Relaxed structures: Ni(001) on BeO(11−20) (wurtzite structure)

The metal film is strained to fit the substrate, and the learned potential PET-MAD placed it. DFT then relaxed the substrate's upper half and the film's two nearest planes, with the rest of the film rigid.

The interface (42 Be, 40 Ni and 42 O atoms), relaxed in r2SCAN+rVV10:
124
Lattice="-4.6535 0 0 0 -13.0873 0 0 0 26.1449" pbc="T T F"
O -1.571 -12.52 5.5
O -3.082 -10.339 5.502
O -1.571 -8.158 5.5
O -3.082 -5.976 5.502
O -1.571 -3.795 5.5
O -3.082 -1.614 5.502
Be -1.718 -11.017 5.68
Be -2.934 -8.836 5.682
Be -1.718 -6.655 5.68
Be -2.934 -4.474 5.682
Be -1.718 -2.292 5.68
Be -2.934 -0.111 5.682
O -3.874 -12.554 6.801
Be -3.893 -10.906 6.768
O -0.779 -10.373 6.801
Be -0.759 -8.725 6.768
O -3.874 -8.192 6.801
Be -3.893 -6.544 6.768
O -0.779 -6.011 6.801
Be -0.759 -4.362 6.768
O -3.874 -3.829 6.801
Be -3.893 -2.181 6.768
O -0.779 -1.649 6.801
Be -0.759 0 6.768
O -1.545 -12.56 8.163
Be -1.554 -10.914 8.177
O -3.108 -10.379 8.164
Be -3.098 -8.733 8.178
O -1.545 -8.197 8.163
Be -1.554 -6.552 8.177
O -3.108 -6.016 8.164
Be -3.098 -4.371 8.178
O -1.545 -3.835 8.163
Be -1.554 -2.189 8.177
O -3.108 -1.654 8.164
Be -3.098 -0.008 8.178
O -3.878 -12.559 9.509
Be -3.878 -10.911 9.509
O -0.775 -10.378 9.509
Be -0.775 -8.73 9.509
O -3.878 -8.196 9.509
Be -3.878 -6.549 9.509
O -0.775 -6.015 9.509
Be -0.775 -4.368 9.509
O -3.878 -3.834 9.509
Be -3.878 -2.186 9.509
O -0.775 -1.653 9.509
Be -0.775 -0.005 9.509
Be -3.098 -8.74 10.841
O -1.549 -8.201 10.846
Be -1.56 -6.556 10.824
O -3.104 -6.013 10.845
Be -3.099 -4.366 10.844
O -1.552 -3.828 10.844
O -1.546 -12.564 10.865
Be -1.552 -10.914 10.863
O -3.108 -10.384 10.866
Be -1.556 -2.181 10.854
O -3.11 -1.652 10.86
Be -3.103 -0.002 10.863
O -3.886 -12.554 12.241
O -0.775 -10.362 12.234
Be -0.751 -8.726 12.211
O -3.88 -8.182 12.185
Be -3.902 -6.553 12.192
O -0.774 -5.998 12.164
Be -0.767 -4.372 12.187
O -3.888 -3.841 12.207
Be -3.892 -2.201 12.223
O -0.774 -1.662 12.232
Be -0.767 -0.013 12.24
Be -3.893 -10.902 12.254
Be -3.013 -8.717 13.428
Be -1.653 -6.549 13.354
O -1.6 -12.508 13.491
Be -1.632 -10.934 13.494
O -3.074 -10.278 13.51
O -1.56 -8.091 13.451
O -3.116 -6.024 13.49
Be -3.068 -4.442 13.46
O -1.591 -3.872 13.466
Be -1.612 -2.287 13.477
O -3.066 -1.653 13.489
Be -3.04 -0.08 13.483
Ni -1.156 -12.496 15.432
Ni -1.114 -7.624 15.356
Ni -3.48 -7.047 15.39
Ni -1.165 -4.355 15.38
Ni -3.498 -1.934 15.42
Ni -3.503 -9.797 15.461
Ni -3.504 -12.437 15.716
Ni -1.152 -9.972 15.72
Ni -3.515 -4.528 15.742
Ni -1.15 -1.945 15.751
Ni -4.621 -8.491 17.238
Ni -2.328 -8.498 17.242
Ni -0.047 -5.958 17.191
Ni -2.316 -5.931 17.206
Ni -2.334 -11.152 17.295
Ni -0.006 -11.154 17.297
Ni -2.332 -3.266 17.29
Ni -0.001 -3.269 17.292
Ni -2.329 -0.652 17.282
Ni -4.644 -0.648 17.28
Ni -3.492 -12.446 18.995
Ni -1.165 -12.446 18.995
Ni -3.492 -9.828 18.995
Ni -1.165 -9.828 18.995
Ni -3.492 -7.211 18.995
Ni -1.165 -7.211 18.995
Ni -3.492 -4.593 18.995
Ni -1.165 -4.593 18.995
Ni -3.492 -1.976 18.995
Ni -1.165 -1.976 18.995
Ni -2.328 -11.137 20.728
Ni -0.002 -11.137 20.728
Ni -2.328 -8.52 20.728
Ni -0.002 -8.52 20.728
Ni -2.328 -5.902 20.728
Ni -0.002 -5.902 20.728
Ni -2.328 -3.285 20.728
Ni -0.002 -3.285 20.728
Ni -2.328 -0.667 20.728
Ni -0.002 -0.667 20.728

The substrate's slab alone (42 Be and 42 O atoms), relaxed in r2SCAN+rVV10:
84
Lattice="-4.6535 0 0 0 -13.0873 0 0 0 26.1449" pbc="T T F"
O -1.571 -12.52 5.5
O -3.082 -10.339 5.502
O -1.571 -8.158 5.5
O -3.082 -5.976 5.502
O -1.571 -3.795 5.5
O -3.082 -1.614 5.502
Be -1.718 -11.017 5.68
Be -2.934 -8.836 5.682
Be -1.718 -6.655 5.68
Be -2.934 -4.474 5.682
Be -1.718 -2.292 5.68
Be -2.934 -0.111 5.682
O -3.874 -12.554 6.801
Be -3.893 -10.906 6.768
O -0.779 -10.373 6.801
Be -0.759 -8.725 6.768
O -3.874 -8.192 6.801
Be -3.893 -6.544 6.768
O -0.779 -6.011 6.801
Be -0.759 -4.362 6.768
O -3.874 -3.829 6.801
Be -3.893 -2.181 6.768
O -0.779 -1.649 6.801
Be -0.759 0 6.768
O -1.545 -12.56 8.163
Be -1.554 -10.914 8.177
O -3.108 -10.379 8.164
Be -3.098 -8.733 8.178
O -1.545 -8.197 8.163
Be -1.554 -6.552 8.177
O -3.108 -6.016 8.164
Be -3.098 -4.371 8.178
O -1.545 -3.835 8.163
Be -1.554 -2.189 8.177
O -3.108 -1.654 8.164
Be -3.098 -0.008 8.178
O -3.878 -12.559 9.509
Be -3.878 -10.911 9.509
O -0.775 -10.378 9.509
Be -0.775 -8.73 9.509
O -3.878 -8.196 9.509
Be -3.878 -6.549 9.509
O -0.775 -6.015 9.509
Be -0.775 -4.368 9.509
O -3.878 -3.834 9.509
Be -3.878 -2.186 9.509
O -0.775 -1.653 9.509
Be -0.775 -0.005 9.509
Be -1.555 -10.914 10.84
Be -3.099 -8.733 10.841
Be -1.555 -6.551 10.84
Be -3.099 -4.37 10.841
Be -1.555 -2.189 10.84
Be -3.099 -0.008 10.841
O -1.545 -12.56 10.855
O -3.108 -10.379 10.855
O -1.545 -8.198 10.855
O -3.108 -6.016 10.855
O -1.545 -3.835 10.855
O -3.108 -1.654 10.855
O -3.874 -12.555 12.217
Be -3.893 -10.907 12.25
O -0.779 -10.374 12.217
Be -0.76 -8.726 12.25
O -3.874 -8.192 12.217
Be -3.893 -6.544 12.25
O -0.779 -6.011 12.217
Be -0.76 -4.363 12.25
O -3.874 -3.83 12.217
Be -3.893 -2.182 12.25
O -0.779 -1.649 12.217
Be -0.76 -0.001 12.25
Be -1.719 -11.019 13.334
Be -2.933 -8.838 13.334
Be -1.719 -6.657 13.334
Be -2.933 -4.476 13.334
Be -1.719 -2.294 13.334
Be -2.933 -0.113 13.334
O -1.572 -12.521 13.516
O -3.082 -10.339 13.517
O -1.572 -8.159 13.516
O -3.082 -5.977 13.517
O -1.572 -3.796 13.516
O -3.082 -1.615 13.517

The strained film alone (40 Ni atoms), relaxed in r2SCAN+rVV10:
40
Lattice="-4.6535 0 0 0 -13.0873 0 0 0 26.1449" pbc="T T F"
Ni -4.284 -12.395 15.863
Ni -1.957 -12.395 15.863
Ni -4.284 -9.778 15.863
Ni -1.957 -9.778 15.863
Ni -4.284 -7.16 15.863
Ni -1.957 -7.16 15.863
Ni -4.284 -4.543 15.863
Ni -1.957 -4.543 15.863
Ni -4.284 -1.925 15.863
Ni -1.957 -1.925 15.863
Ni -3.12 -11.086 17.508
Ni -0.793 -11.086 17.508
Ni -3.12 -8.469 17.508
Ni -0.793 -8.469 17.508
Ni -3.12 -5.852 17.508
Ni -0.793 -5.852 17.508
Ni -3.12 -3.234 17.508
Ni -0.793 -3.234 17.508
Ni -3.12 -0.617 17.508
Ni -0.793 -0.617 17.508
Ni -4.284 -12.396 19.247
Ni -1.957 -12.396 19.247
Ni -4.284 -9.779 19.247
Ni -1.957 -9.779 19.247
Ni -4.284 -7.161 19.247
Ni -1.957 -7.161 19.247
Ni -4.284 -4.544 19.247
Ni -1.957 -4.544 19.247
Ni -4.284 -1.926 19.247
Ni -1.957 -1.926 19.247
Ni -3.121 -11.087 20.98
Ni -0.794 -11.087 20.98
Ni -3.121 -8.47 20.98
Ni -0.794 -8.47 20.98
Ni -3.121 -5.853 20.98
Ni -0.794 -5.853 20.98
Ni -3.121 -3.235 20.98
Ni -0.794 -3.235 20.98
Ni -3.121 -0.618 20.98
Ni -0.794 -0.618 20.98
